Relaxed structures: amorphous SiO2/HfO2 with an oxide layer of 50% Rb and 50% Y

Each slab has the added oxide between SiO2 below and HfO2 above. Learned potentials melted, quenched and relaxed it. DFT then relaxed only its middle, for up to 12 steps.

A slab (Hf24O104Rb4Si24Y4), relaxed in r2SCAN:
160
Lattice="10.5 0 0 0 10.5 0 0 0 30" pbc="T T F"
O 6.726 3.791 5.484
O 4.233 2.712 5.554
O 1.91 1.123 5.943
O 9.252 4.657 5.98
O 4.84 5.424 6.148
Si 5.255 3.833 6.169
O 0.233 6.815 6.297
O 0.331 9.541 6.319
Si 3.357 1.663 6.47
Si 7.985 3.82 6.512
O 4.16 0.255 6.698
O 8.288 2.269 6.83
O 8.543 8.26 6.772
Si 10.364 5.351 6.935
Si 10.164 8.204 6.932
Si 1.011 0.326 7.045
O 1.026 4.237 7.078
O 6.202 9.382 7.171
O 4.175 7.852 7.304
Si 4.406 6.244 7.513
Si 4.647 9.438 7.551
O 10.489 1.35 7.75
O 2.946 2.609 7.751
O 5.408 3.419 7.766
Si 7.622 9.087 7.825
O 7.623 4.59 7.902
O 3.037 5.492 7.904
Si 8.918 1.454 8.068
Si 2.288 4.052 8.079
O 8.337 10.475 8.162
O 1.908 10.267 8.269
O 9.9 5.67 8.467
O 10.433 8.205 8.546
O 5.475 5.844 8.722
Si 6.268 4.406 8.755
O 4.267 9.809 9.092
O 7.386 8.302 9.21
O 8.599 2.178 9.466
Si 10.288 6.881 9.473
O 1.711 3.84 9.609
Si 2.67 9.817 9.616
O 2.567 8.367 10.217
O 6.909 3.896 10.267
O 0.884 6.157 10.409
O 9.133 7.287 10.621
O 2.303 0.504 10.703
Si 8.41 3.096 10.708
Si 0.82 4.58 10.774
Si 7.859 8.375 10.751
O 9.721 4.07 10.916
O 8.451 9.868 11.124
Rb 4.029 2.73 11.454
O 6.571 7.959 11.604
Y 4.141 7.983 11.741
O 3.731 5.909 11.848
O 8.356 2.017 11.943
O 1.594 4.361 12.187
Si 1.743 0.267 12.266
O 0.078 0.427 12.279
Si 8.936 0.433 12.26
Rb 7.635 5.715 12.62
O 2.487 9.406 12.731
Si 2.61 5.487 12.917
O 2.431 1.335 13.274
O 1.64 6.743 13.32
O 8.26 10.491 13.657
O 4.535 8.234 13.923
O 5.649 0.575 13.965
O 3.316 4.948 14.261
O 9.61 6.721 14.303
Y 3.662 10.338 14.452
Si 0.657 6.889 14.617
Si 6.974 0.008 14.707
O 6.303 6.397 15.048
Si 5.499 7.792 15.145
O 6.617 8.989 15.298
Rb 1.341 2.773 15.44
O 1.125 8.319 15.372
Rb 5.859 3.202 15.45
O 1.149 5.769 15.698
O 7.447 0.905 15.965
Y 8.268 6.386 16.026
Hf 3.078 5.908 16.131
O 0.14 0.16 16.191
O 3.872 0.811 16.383
O 4.373 7.63 16.389
Si 0.233 9.101 16.499
O 8.656 4.36 16.69
O 9.308 8.306 16.673
O 3.632 4.218 16.853
Y 9.004 0.93 17.413
O 2.565 6.529 18.028
O 7.712 6.707 18.14
O 0.638 8.97 18.117
Hf 4.432 0.786 18.193
O 0.328 2.81 18.151
O 5.584 2.635 18.305
O 5.551 9.483 18.302
Hf 9.376 4.207 18.5
O 10.322 6.088 18.521
O 5.087 6.012 18.6
Hf 4.102 7.884 18.657
Hf 4.157 4.11 18.758
Hf 9.256 7.904 18.789
O 3.121 9.859 18.845
O 8.416 9.858 18.858
O 8.395 2.298 18.952
O 3.153 2.16 19.063
Hf 1.367 2.667 19.848
Hf 1.426 6.142 19.799
Hf 6.782 2.725 19.949
O 2.58 4.477 19.898
O 7.874 4.542 19.858
Hf 6.703 6.174 19.859
Hf 1.507 9.472 19.92
Hf 6.756 9.491 19.923
O 2.697 7.754 20.171
O 0.616 0.796 20.314
O 5.823 0.842 20.305
O 7.924 7.805 20.344
O 5.387 7.899 20.344
O 0.148 4.306 20.388
O 5.44 4.283 20.427
O 0.157 7.901 20.391
O 1.414 2.599 22.045
O 6.664 2.601 22.044
O 1.411 6.089 22.046
O 6.663 6.091 22.046
O 1.41 9.59 22.042
O 6.66 9.595 22.041
O 4.136 2.591 22.245
O 9.385 2.593 22.239
O 4.134 6.089 22.246
O 9.384 6.092 22.242
O 4.131 9.587 22.239
O 9.383 9.593 22.233
Hf 5.245 0.839 22.526
Hf 10.498 0.843 22.525
Hf 0 4.342 22.529
Hf 5.251 4.341 22.533
Hf 5.246 7.839 22.529
Hf 10.497 7.842 22.525
Hf 2.662 2.589 23.632
Hf 7.912 2.591 23.629
Hf 2.66 6.087 23.634
Hf 7.912 6.092 23.631
Hf 2.659 9.585 23.63
Hf 7.911 9.591 23.625
O 1.363 0.843 23.999
O 6.615 0.845 23.998
O 9.056 0.839 24.05
O 1.367 4.341 24.007
O 6.618 4.344 24.008
O 1.363 7.838 24.001
O 6.615 7.846 24
O 3.804 0.834 24.052
O 3.81 4.337 24.058
O 9.059 4.34 24.052
O 3.805 7.839 24.056
O 9.056 7.845 24.051

A slab (Hf24O104Rb4Si24Y4), relaxed in r2SCAN:
160
Lattice="10.5 0 0 0 10.5 0 0 0 30" pbc="T T F"
O 2.177 1.953 5.31
O 4.917 3.121 5.572
O 10.025 1.533 5.728
O 7.594 2.522 5.824
O 1.139 9.95 5.83
O 7.888 10.375 5.957
Si 1.027 1.058 6.088
Si 3.613 2.255 6.083
O 4.228 0.771 6.257
Si 8.544 1.323 6.373
Si 6.32 3.353 6.409
O 6.665 4.953 6.417
O 7.317 7.693 6.354
O 0.892 7.412 6.569
O 9.104 5.886 6.69
O 3.289 8.769 6.708
O 0.946 4.78 6.911
Si 1.653 8.799 6.877
Si 7.544 6.204 6.997
Si 7.343 9.203 6.957
Si 0.102 6.146 7.219
Si 4.272 9.977 7.227
O 5.803 9.532 7.349
O 3.107 3.1 7.383
O 1.308 1.248 7.694
O 6.145 2.661 7.888
Si 2.081 4.221 7.918
O 8.712 1.345 8.017
O 8.376 9.32 8.237
O 3.034 5.487 8.274
O 1.35 9.315 8.419
O 3.615 0.023 8.612
O 7.179 6.339 8.576
Si 2.012 0.276 8.805
O 10.498 6.438 8.798
Si 8.544 0.18 9.141
O 5.226 4.51 9.19
Si 6.029 3.15 9.432
O 1.453 3.8 9.367
Si 4.044 5.503 9.522
O 4.735 6.973 9.652
Si 6.359 6.927 9.88
O 9.772 0.125 10.133
O 7.258 0.367 10.068
O 7.469 3.636 10.071
O 1.722 0.275 10.389
O 5.158 2.178 10.388
Si 10.365 6.671 10.382
O 6.834 8.35 10.422
O 0.135 8.238 10.746
O 9.052 5.812 10.848
Si 1.764 4.403 10.867
O 3.319 4.959 10.869
Si 0.388 9.866 10.995
Si 7.782 4.835 11.137
O 1.05 5.867 11.137
O 6.543 5.889 11.126
Si 6.872 9.768 11.219
O 5.37 10.241 11.616
Si 5.211 1.372 11.828
O 1.336 3.376 11.978
Rb 2.764 7.973 12.385
O 7.909 9.751 12.43
O 6.616 1.837 12.494
O 0.649 10.185 12.509
O 7.858 4.201 12.619
O 3.933 1.565 12.765
Y 1.802 1.541 13.017
Si 7.04 3.035 13.513
O 9.171 7.759 13.652
Rb 10.27 5.274 13.777
Si 8.446 9.142 13.887
O 5.674 3.594 14.124
Rb 6.423 6.29 14.231
O 8.079 2.531 14.61
O 9.327 10.324 14.729
O 2.384 2.771 14.754
O 7.171 8.923 14.869
O 1.413 0.325 15.058
O 1.833 7.783 15.102
Y 4.416 2.276 15.32
O 4.387 0.042 15.48
Si 10.421 0.495 15.706
Hf 2.757 9.4 15.873
O 4.212 7.88 16.023
O 10.258 2.126 16.05
Rb 9.881 7.877 16.275
O 7.228 4.474 16.355
O 0.75 4.842 16.355
Y 2.741 6.269 16.379
Y 5.864 9.136 16.495
Hf 8.23 2.769 16.615
Hf 1.661 3.05 16.582
O 3.518 4.2 16.671
O 10.465 10.407 17.198
O 7.106 1.296 17.317
O 3.313 1.847 17.453
O 2.528 9.558 17.784
O 6.09 7.165 17.97
Hf 7.136 5.403 18.13
O 1.53 6.73 18.09
O 8.969 3.939 18.159
O 8.938 6.573 18.295
Hf 0.107 5.106 18.362
O 1.666 3.781 18.578
O 5.405 9.782 18.592
Hf 3.857 3.466 18.689
O 5.546 4.366 18.653
O 8.556 9.498 18.779
Hf 3.55 0.208 19.125
Hf 10.38 0.091 19.219
Hf 7.094 0.345 19.189
O 5.034 1.792 19.426
O 1.694 1.125 19.508
O 8.863 1.465 19.49
Hf 1.943 7.464 19.905
Hf 5.368 7.66 19.858
Hf 8.728 7.723 19.939
O 0.194 8.695 19.961
O 3.541 8.723 20.044
O 3.539 6.046 20.055
O 7.104 6.064 20.142
O 0.158 5.99 20.165
O 6.957 8.668 20.419
O 3.501 3.368 20.827
O 0.04 3.337 20.974
O 7.059 3.347 21.011
O 3.555 0.801 21.223
O 6.945 0.855 21.2
O 10.495 0.807 21.273
Hf 1.727 2.253 21.369
Hf 8.805 2.367 21.435
Hf 5.316 2.367 21.453
O 1.78 6.79 21.835
O 5.282 6.789 21.829
O 8.794 6.786 21.834
Hf 0.052 5.252 22.033
Hf 3.552 5.256 22.032
Hf 7.057 5.253 22.031
O 1.801 4.267 22.53
O 5.302 4.269 22.529
O 8.8 4.263 22.539
O 1.785 9.36 22.511
O 5.29 9.362 22.5
O 8.785 9.356 22.514
Hf 3.532 10.461 23.048
Hf 0.031 10.459 23.059
Hf 7.033 10.461 23.06
O 1.791 1.297 23.214
O 5.289 1.297 23.216
O 8.792 1.293 23.232
Hf 1.788 7.692 23.64
Hf 5.288 7.697 23.635
Hf 8.791 7.689 23.642
O 0.042 6.438 23.778
O 3.541 6.442 23.772
O 7.042 6.444 23.769
O 0.037 8.879 24.36
O 3.544 8.883 24.352
O 7.031 8.882 24.36

A slab (Hf24O104Rb4Si24Y4), relaxed in r2SCAN:
160
Lattice="10.5 0 0 0 10.5 0 0 0 29" pbc="T T F"
O 7.251 0.693 5.108
O 0.292 7.362 5.139
O 4.544 0.043 5.192
O 9.718 9.804 5.224
O 3.735 7.748 5.333
O 1.915 9.595 5.264
O 5.562 2.706 5.582
O 0.119 4.393 5.557
Si 5.759 1.071 5.745
Si 0.486 8.895 5.708
Si 3.477 9.357 5.714
Si 8.717 0.44 5.84
O 9.642 1.796 5.838
O 4.323 5.068 5.838
Si 0.344 5.976 6.035
Si 3.5 6.407 6.295
Si 5.507 4.121 6.454
O 1.92 6.02 6.513
Si 10.071 3.192 6.551
O 6.832 5.11 6.585
O 9.479 6.137 6.965
O 5.866 0.78 7.341
O 8.721 3.647 7.316
O 0.529 8.757 7.343
O 3.595 9.379 7.342
O 8.28 10.356 7.311
Si 8.234 5.179 7.452
O 4.152 6.838 7.722
O 6.113 8.684 7.728
O 0.654 3.058 7.767
O 5.189 3.599 7.962
Si 6.819 10.139 7.995
Si 4.563 8.34 8.146
O 0.574 0.648 8.339
Si 0.458 9.596 8.715
O 7.734 5.734 8.882
Si 0.503 2.113 9.069
Si 5.487 3.601 9.523
O 9.651 9.376 9.57
O 7.152 9.979 9.599
O 4.253 8.562 9.711
O 1.626 8.969 9.684
O 7.041 3.264 9.845
O 9.619 2.336 9.885
O 1.783 2.455 9.999
O 4.547 2.454 10.14
O 4.948 5.036 10.11
O 3.194 0.357 10.471
Si 8.026 5.941 10.464
Si 8.337 9.167 10.457
Si 3.003 9.285 10.461
O 8.383 7.507 10.608
Si 3.141 1.925 10.701
Si 8.438 3.115 10.74
O 9.038 4.699 10.851
Si 5.288 5.557 11.606
O 6.887 5.714 11.594
O 8.393 9.772 11.916
O 2.965 8.753 12.001
O 8.038 2.366 12.083
Rb 0.65 6.823 12.144
O 4.696 6.945 12.117
O 3.095 2.309 12.261
O 5.443 9.64 12.345
O 4.812 4.396 12.613
Si 4.447 8.456 12.709
Y 7.017 0.526 12.873
Si 3.818 3.307 13.323
O 4.901 2.433 14.19
O 2.748 4.025 14.216
O 4.398 8.292 14.323
O 0.149 8.379 14.571
O 0.449 5.628 14.709
O 7.162 10.085 14.891
Rb 1.742 0.098 15.206
Rb 4.817 5.683 15.297
Si 0.695 7.071 15.414
Rb 8.37 4.477 15.522
O 4.519 0.418 15.688
Hf 5.523 9.197 15.698
Si 4.789 2.003 15.795
Y 8.765 8.783 15.822
Y 1.459 4.112 15.985
O 2.23 7.117 15.96
O 10.443 2.627 16.245
O 6.865 7.665 16.159
O 6.172 2.518 16.451
O 3.491 2.701 16.513
O 9.979 7.095 16.54
O 5.026 8.857 17.657
O 8.438 0.829 18.043
O 8.486 8.69 18.039
O 1.413 0.84 18.124
O 8.407 3.376 18.09
O 5.004 6.148 18.053
Y 2.989 7.431 18.103
O 1.148 8.661 18.126
Hf 10.155 2.229 18.229
O 1.456 3.379 18.165
O 1.236 5.958 18.175
O 4.894 1.141 18.342
O 8.305 6.126 18.285
Hf 6.679 7.431 18.326
Hf 6.824 2.09 18.358
Hf 3.025 2.061 18.489
Hf 10.124 7.356 18.578
O 6.416 3.688 19.548
O 3.39 3.665 19.635
Hf 1.406 4.746 19.721
Hf 8.361 4.72 19.683
O 6.59 8.901 19.743
O 3.206 8.983 19.678
Hf 1.33 9.983 19.678
Hf 8.44 10.045 19.686
Hf 4.883 10.067 19.658
O 10.138 3.622 19.822
Hf 4.879 5.039 19.756
O 6.752 0.927 20.123
O 10.126 0.896 20.068
O 3.107 6.164 20.131
O 10.074 8.841 20.058
O 3.071 0.925 20.189
O 10.127 6.089 20.198
O 6.606 6.213 20.168
O 1.382 5.009 21.818
O 4.882 5.007 21.816
O 8.379 5.009 21.819
O 1.383 10.26 21.815
O 4.88 10.256 21.817
O 8.379 10.259 21.814
O 1.382 2.286 22.011
O 4.881 2.283 22.011
O 8.38 2.285 22.01
O 1.38 7.534 22.009
O 4.881 7.531 22.011
O 8.38 7.534 22.01
Hf 3.13 1.169 22.302
Hf 6.63 1.169 22.301
Hf 10.131 1.171 22.297
Hf 3.129 6.418 22.299
Hf 6.63 6.418 22.302
Hf 10.13 6.42 22.302
Hf 1.382 3.754 23.402
Hf 4.882 3.753 23.399
Hf 8.381 3.754 23.401
Hf 1.382 9.004 23.398
Hf 4.881 9.002 23.4
Hf 8.381 9.005 23.397
O 3.131 2.604 23.828
O 6.631 2.604 23.827
O 10.131 2.606 23.826
O 3.131 5.045 23.772
O 6.628 5.045 23.774
O 10.13 5.048 23.774
O 3.13 7.854 23.824
O 6.631 7.854 23.826
O 10.131 7.857 23.825
O 3.13 10.295 23.773
O 6.631 10.295 23.773
O 10.13 10.297 23.767

A slab (Hf24O104Rb4Si24Y4), relaxed in r2SCAN:
160
Lattice="10.5 0 0 0 10.5 0 0 0 29" pbc="T T F"
O 6.674 5.241 5.189
O 9.338 4.465 5.33
O 5.724 2.921 5.434
O 8.583 6.984 5.419
O 5.652 0.36 5.563
O 3.814 4.537 5.644
O 0.932 2.723 5.706
O 0.122 8.522 5.661
O 7.84 9.416 5.657
Si 8.158 5.497 5.819
O 5.369 8.294 5.809
O 1.144 0.239 5.904
Si 5.435 4.437 5.888
O 3.397 1.702 5.997
O 3.029 6.829 6.026
Si 9.041 8.372 6.075
Si 5.002 1.686 6.179
Si 6.322 9.556 6.223
Si 0.051 3.935 6.284
Si 1.845 1.586 6.406
O 1.177 5.092 6.506
Si 1.333 9.261 6.508
Si 2.759 5.348 6.607
Si 4.019 7.942 6.641
O 2.973 9.179 6.551
O 8.157 5.403 7.446
O 5.596 4.886 7.45
O 5.412 1.902 7.725
O 9.838 3.473 7.678
O 8.956 8.503 7.697
O 6.14 9.698 7.841
O 1.737 1.59 8.026
O 4.577 7.365 8.078
O 0.969 8.95 8.064
O 3.217 5.222 8.19
Si 8.679 4.283 8.497
Si 4.744 5.787 8.503
Si 9.995 9.21 8.709
O 9.903 0.354 8.759
O 7.448 3.324 8.955
Si 6.259 2.229 9.063
Si 0.752 1.198 9.29
Si 5.841 9.941 9.412
O 4.304 0.09 9.575
O 6.787 0.83 9.656
O 9.216 5.091 9.754
O 5.09 5.774 10.044
O 5.3 2.958 10.123
O 0.179 2.431 10.201
O 1.736 0.348 10.277
O 9.901 8.585 10.251
O 6.24 8.798 10.374
Si 3.294 0.417 10.799
Rb 1.956 5.139 10.778
Si 8.727 5.129 11.289
O 3.464 1.922 11.502
O 7.151 5.32 11.614
Si 5.543 5.553 11.567
Si 4.901 2.71 11.681
Si 10.201 7.881 11.708
Si 10.325 2.588 11.82
O 9.596 6.375 11.799
O 9.125 3.727 11.96
O 3.611 9.9 11.981
O 4.668 4.301 12.147
Rb 7.37 10.322 12.066
O 1.227 7.857 12.16
O 9.752 1.237 12.473
O 5.16 6.786 12.539
O 1.097 3.207 12.57
O 5.893 2.037 12.693
O 9.335 8.541 13.007
Y 2.676 8.88 13.436
Si 5.515 7.157 14.095
O 1.629 0.086 14.212
O 7.126 7.476 14.161
Y 10.001 0.148 14.287
Rb 7.319 3.854 14.303
Si 8.739 7.651 14.336
Y 1.975 2.378 14.35
O 4.567 8.367 14.55
O 9.509 6.294 14.678
Rb 5.733 0.416 14.858
O 5.172 5.831 15.002
O 0.057 2.156 15.341
O 2.26 4.771 15.496
O 9.043 8.765 15.466
O 3.619 2.056 15.69
O 8.46 0.587 15.894
Y 0.506 5.875 16.177
Hf 3.772 5.676 16.38
O 2.472 7.331 16.564
Hf 9.415 1.915 16.924
O 8.06 3.397 17.01
O 0.128 0.227 17.492
O 4.304 4.036 17.545
O 4.893 7.206 17.498
O 10.144 7.547 17.496
Hf 8.962 9.358 17.467
O 5.45 0.841 17.56
Hf 3.742 1.883 17.564
O 10.412 4.137 17.551
O 2.827 0.044 17.699
Hf 3.465 8.658 17.809
O 8.228 0.576 18.422
O 7.431 8.487 18.358
O 1.793 5.731 18.687
O 1.968 2.189 18.809
Hf 8.551 4.151 18.752
O 7.024 5.491 18.857
Hf 1.199 0.139 19.089
Hf 6.037 7.369 19.122
Hf 6.485 0.905 19.186
Hf 1.041 3.928 19.188
Hf 5.485 4.122 19.176
Hf 0.561 7.284 19.187
O 2.041 8.711 19.18
O 7.111 2.807 19.361
O 9.848 2.647 19.542
O 4.766 9.034 19.477
O 4.639 2.259 19.625
O 10.07 9.242 19.585
O 9.839 5.629 19.688
O 4.604 5.805 19.736
O 0.62 0.507 21.271
O 5.868 0.499 21.267
O 0.613 4.016 21.268
O 5.862 4.002 21.262
O 0.621 7.522 21.278
O 5.87 7.497 21.269
O 3.339 0.506 21.463
O 8.589 0.506 21.467
O 3.333 4.005 21.454
O 8.585 4.012 21.461
O 3.34 7.508 21.466
O 8.591 7.51 21.473
Hf 4.449 2.256 21.743
Hf 9.699 2.261 21.748
Hf 4.453 5.755 21.745
Hf 4.455 9.256 21.75
Hf 9.703 5.76 21.757
Hf 9.707 9.261 21.762
Hf 7.111 4.005 22.85
Hf 1.866 0.509 22.856
Hf 7.115 0.504 22.854
Hf 1.865 4.009 22.851
Hf 1.871 7.51 22.861
Hf 7.116 7.503 22.858
O 0.565 2.268 23.222
O 5.814 2.256 23.22
O 5.818 5.748 23.223
O 0.573 5.764 23.231
O 0.571 9.268 23.242
O 5.819 9.252 23.227
O 3.009 2.26 23.273
O 8.256 2.257 23.273
O 3.015 5.755 23.272
O 8.261 5.753 23.282
O 3.014 9.261 23.278
O 8.261 9.257 23.284

A slab (Hf24O104Rb4Si24Y4), relaxed in r2SCAN:
160
Lattice="10.5 0 0 0 10.5 0 0 0 29" pbc="T T F"
O 3.771 7.743 5.096
O 9.585 5.311 5.199
O 9.465 2.635 5.322
O 9.933 0.17 5.374
O 1.26 6.575 5.373
O 5.697 9.625 5.376
O 1.648 9.165 5.473
O 7.476 1.032 5.737
Si 2.315 7.725 5.792
O 9.752 8.157 5.752
Si 10.224 6.617 5.937
O 6.062 6.858 5.867
Si 5.131 8.196 5.883
Si 9.016 1.282 6.09
O 4.958 1.707 6.073
Si 9.757 3.975 6.127
Si 0.182 9.459 6.09
Si 6.038 0.501 6.199
O 5.662 4.224 6.441
O 0.708 3.971 6.844
Si 4.71 3.021 7.011
O 3.136 3.356 7.039
Si 5.891 5.716 7.041
O 8.655 4.036 7.316
O 2.402 7.455 7.402
O 9.818 6.382 7.509
O 4.741 8.423 7.453
O 9.345 1.273 7.711
O 0.458 9.829 7.665
O 6.136 0.165 7.759
Si 1.774 3.389 7.909
O 4.539 5.926 7.932
O 7.151 5.95 8.03
Si 8.667 5.42 8.15
Si 3.788 7.325 8.209
O 1.317 1.88 8.34
Si 0.189 0.711 8.499
O 5.104 2.772 8.555
O 1.627 4.496 9.11
Si 5.81 10.431 9.32
O 9.337 4.887 9.509
O 4.23 10.151 9.7
O 3.607 7.586 9.77
O 6.59 9.085 9.83
O 0.075 0.217 10.005
O 6.251 1.266 10.218
Si 5.464 2.733 10.167
Si 0.357 4.771 10.181
O 6.439 3.982 10.677
Si 3.697 8.947 10.675
O 0.368 6.289 10.902
O 4.128 2.649 11.153
O 6.666 6.7 11.207
O 2.158 9.131 11.184
O 0.505 3.702 11.306
Si 6.458 8.303 11.263
Si 1.011 10.307 11.284
O 1.924 1.101 11.509
Rb 8.964 2.212 11.658
O 4.886 8.507 11.742
Si 7.019 5.175 11.776
O 8.633 5.246 11.973
Si 3.319 1.584 12.204
Rb 3.032 5.116 12.194
O 7.492 9.183 12.2
Si 9.968 6.167 12.276
O 10.282 9.946 12.278
O 4.338 0.429 12.538
O 9.395 7.585 12.851
Si 9.021 9.153 12.968
O 6.352 4.785 13.17
O 0.53 5.701 13.392
O 2.671 2.223 13.587
Y 6.189 0.524 13.738
O 7.79 1.933 14.18
O 8.679 9.815 14.377
O 5.276 2.413 14.508
O 8.829 4.485 14.659
Si 1.697 1.459 14.755
O 0.299 2.336 14.753
Rb 3.517 8.179 14.784
O 1.438 10.381 14.813
Hf 7.022 3.702 14.851
Hf 0.275 4.431 14.87
O 2.409 4.496 15.351
O 5.816 9.854 15.398
Y 9.052 1.132 15.83
Hf 3.959 3.179 15.82
O 5.532 4.53 15.992
Rb 8.735 7.679 16.022
O 2.535 1.72 16.126
O 10.487 5.566 16.449
O 8.005 2.934 16.858
O 4.835 1.756 17.221
O 1.226 7.909 17.162
Y 1.837 10.156 17.224
Hf 5.545 10.377 17.243
O 0.095 1.034 17.432
Y 2.119 5.601 17.37
O 4.12 6.708 17.368
O 3.847 9.4 17.382
O 7.524 5.74 17.515
O 7.577 0.344 17.593
O 3.696 4.02 17.843
Hf 5.627 5.361 17.931
Hf 9.288 4.961 18.006
O 0.802 3.903 18.108
O 9.368 8.817 18.684
O 6 8.971 18.722
Hf 7.496 2.301 18.777
Hf 0.375 2.254 18.985
Hf 4.21 2.487 19.029
O 5.98 3.659 19.026
Hf 3.979 7.96 18.975
Hf 0.635 7.896 19.081
O 2.331 1.586 19.329
O 9.086 3.428 19.258
O 2.158 9.184 19.305
Hf 7.804 9.651 19.324
O 9.749 6.266 19.363
O 2.292 6.543 19.445
O 5.822 1.098 19.507
O 8.996 0.942 19.599
O 5.457 6.499 19.562
O 4.018 2.468 21.146
O 7.516 2.469 21.149
O 0.512 2.469 21.152
O 0.517 7.719 21.162
O 4.019 7.72 21.163
O 7.521 7.722 21.164
O 4.018 5.194 21.346
O 0.516 10.442 21.35
O 4.017 10.44 21.349
O 0.518 5.193 21.35
O 7.517 5.196 21.351
O 7.517 10.441 21.357
Hf 2.267 1.058 21.632
Hf 5.767 1.056 21.634
Hf 9.266 1.059 21.638
Hf 2.268 6.31 21.643
Hf 5.768 6.311 21.642
Hf 9.268 6.312 21.644
Hf 0.517 3.722 22.736
Hf 4.017 3.721 22.731
Hf 7.515 3.72 22.735
Hf 0.517 8.976 22.745
Hf 4.016 8.975 22.746
Hf 7.517 8.973 22.749
O 2.268 2.429 23.102
O 5.766 2.427 23.103
O 9.263 2.429 23.11
O 2.267 7.681 23.116
O 5.769 7.679 23.118
O 9.27 7.681 23.12
O 2.269 4.869 23.164
O 5.765 4.868 23.164
O 9.267 4.869 23.164
O 2.267 10.125 23.167
O 5.764 10.122 23.17
O 9.268 10.124 23.171

A slab (Hf24O104Rb4Si24Y4), relaxed in r2SCAN:
160
Lattice="10.5 0 0 0 10.5 0 0 0 29" pbc="T T F"
O 0.125 0.099 5.128
O 0.422 7.996 5.186
O 2.744 9.601 5.335
O 8.546 9.056 5.432
O 8.246 1.367 5.552
Si 1.164 9.407 5.594
O 7.656 3.997 5.737
O 8.871 6.288 5.695
Si 9.131 0.048 5.835
Si 9.46 7.758 5.915
O 4.395 0.877 6.285
O 6.388 6.367 6.272
O 4.925 8.612 6.35
Si 7.792 2.586 6.542
Si 7.702 5.45 6.471
Si 3.871 9.848 6.52
O 3.899 6.18 6.992
Si 5.206 7.167 7.033
O 3.931 3.467 7.096
O 6.352 2.299 7.196
O 1.158 9.436 7.205
Si 4.771 2.083 7.328
O 9.299 10.493 7.464
O 9.624 7.905 7.551
O 8.867 2.793 7.753
Si 3.706 4.853 7.928
Si 10.282 9.322 8.012
O 7.91 5.144 8.077
O 3.472 9.816 8.108
O 2.251 5.004 8.627
O 5.641 7.363 8.598
O 4.45 1.598 8.841
Si 8.786 3.986 8.864
O 10.256 4.515 9.184
O 4.775 4.98 9.175
Si 3.948 0.181 9.434
O 10.323 9.335 9.605
Si 1.243 4.491 9.783
Si 5.048 6.469 9.835
O 8.04 3.416 10.159
O 2.622 0.469 10.293
O 1.667 3.012 10.305
O 5.259 10.251 10.371
O 3.658 6.965 10.547
O 8.081 10.257 10.772
O 0.071 1.007 10.939
O 1.359 5.676 10.883
Si 9.725 10.122 10.892
O 6.122 6.392 10.99
Si 1.625 1.538 11.108
Si 6.567 10.141 11.403
Rb 4.482 3.164 11.588
Si 2.483 6.571 11.619
Si 8.246 3.627 11.747
O 9.525 4.629 11.982
O 6.318 8.726 12.133
O 8.289 6.983 12.185
O 1.902 8.002 12.167
O 10.071 9.229 12.198
Si 6.686 7.159 12.307
O 6.934 4.282 12.364
O 8.569 2.254 12.526
O 6.443 0.758 12.598
O 2.199 1.679 12.559
O 2.961 5.634 12.851
Si 9.208 5.901 12.945
Si 0.556 8.3 13.068
O 0.036 6.756 13.34
Rb 3.647 9.707 13.545
Si 7.587 1.495 13.613
O 6.154 6.591 13.698
Rb 0.562 3.149 14.239
Hf 6.542 4.63 14.36
O 8.679 5.374 14.365
O 8.512 0.592 14.518
O 6.737 2.592 14.464
Si 3.181 5.764 14.502
O 0.706 8.85 14.56
O 4.497 4.77 14.771
O 3.59 7.276 14.839
O 1.922 5.335 15.446
Rb 4.541 1.593 15.724
Y 10.219 6.888 15.851
Y 10.103 10.407 15.863
O 1.375 1.287 16.01
Y 5.304 6.934 16.147
O 6.844 5.244 16.182
O 6.298 8.686 16.24
O 9.065 8.543 16.501
O 9.245 6.113 17.625
O 1.042 7.11 17.65
O 6.178 0.333 17.794
O 8.725 0.264 17.832
O 3.455 3.08 17.768
O 0.886 3.401 17.776
Y 2.234 5.09 17.823
O 3.683 7.138 17.819
Hf 7.419 9.089 17.752
O 0.797 10.093 17.828
Hf 1.923 1.592 17.861
O 8.726 3.245 17.933
O 3.367 10.365 17.889
Hf 7.625 5.016 18.02
O 6.199 3.542 18.349
Hf 2.177 8.67 18.332
O 6.331 6.516 18.366
Hf 7.365 1.795 18.538
O 5.955 8.803 19.342
Hf 10.166 3.417 19.389
Hf 10.117 6.83 19.381
Hf 10.03 10.297 19.447
Hf 4.783 10.464 19.385
O 0.629 1.566 19.484
Hf 4.558 3.205 19.457
Hf 4.819 7.074 19.49
O 0.778 5.193 19.598
O 8.71 8.588 19.599
O 3.794 5.136 19.744
O 0.781 8.556 19.806
O 3.35 1.585 19.904
O 5.895 1.619 19.927
O 8.634 5.135 19.912
O 3.466 8.661 19.936
O 8.683 1.587 20.006
O 4.593 3.372 21.566
O 9.844 3.369 21.574
O 4.592 6.865 21.563
O 9.845 6.863 21.573
O 4.593 10.365 21.561
O 9.845 10.366 21.573
O 2.063 3.369 21.754
O 7.318 3.367 21.764
O 2.062 6.862 21.76
O 7.317 6.867 21.766
O 2.066 10.365 21.759
O 7.317 10.366 21.763
Hf 3.182 1.618 22.041
Hf 3.183 5.116 22.046
Hf 3.18 8.614 22.043
Hf 8.435 1.616 22.054
Hf 8.435 5.118 22.057
Hf 8.433 8.616 22.055
Hf 5.843 10.365 23.148
Hf 0.601 3.365 23.155
Hf 5.847 3.366 23.151
Hf 0.598 6.863 23.158
Hf 5.842 6.866 23.152
Hf 0.6 10.364 23.154
O 4.55 1.617 23.515
O 9.804 1.616 23.528
O 4.548 5.125 23.524
O 9.802 5.122 23.534
O 4.55 8.617 23.516
O 9.806 8.617 23.527
O 1.747 1.618 23.57
O 6.991 1.616 23.575
O 1.747 5.111 23.578
O 6.99 5.114 23.579
O 1.748 8.613 23.576
O 6.991 8.617 23.579
